Relaxed surfaces of Au2V4C3 (P-6m2)

Miller indices refer to the conventional cell with roughly a = 2.9 Å, c = 27.6 Å. A slab's termination, or an adsorbate's site, needn't be the most stable one. Unless it was free, the lattice is the bulk crystal's, which may come from another functional.

A (0001) slab (4 Au, 6 C and 8 V atoms), relaxed in r2SCAN with the first 13 atoms held:
18
Lattice="2.9146 0 0 -1.4573 2.5241 0 0 0 39.9649" pbc="T T F"
V 0 1.683 11.765
C 0 0 12.99
V 1.457 0.841 14.216
C 0 1.683 15.448
V 0 0 16.486
Au 0 1.683 18.763
V 0 0 21.04
C 0 1.683 22.078
V 1.457 0.841 23.31
C 0 0 24.536
V 0 1.683 25.761
C 1.457 0.841 26.992
V 0 0 28.036
Au 1.457 0.841 7.294
V 0 0 9.5
C 1.457 0.841 10.529
Au 1.457 0.841 30.232
Au 0 1.683 32.647
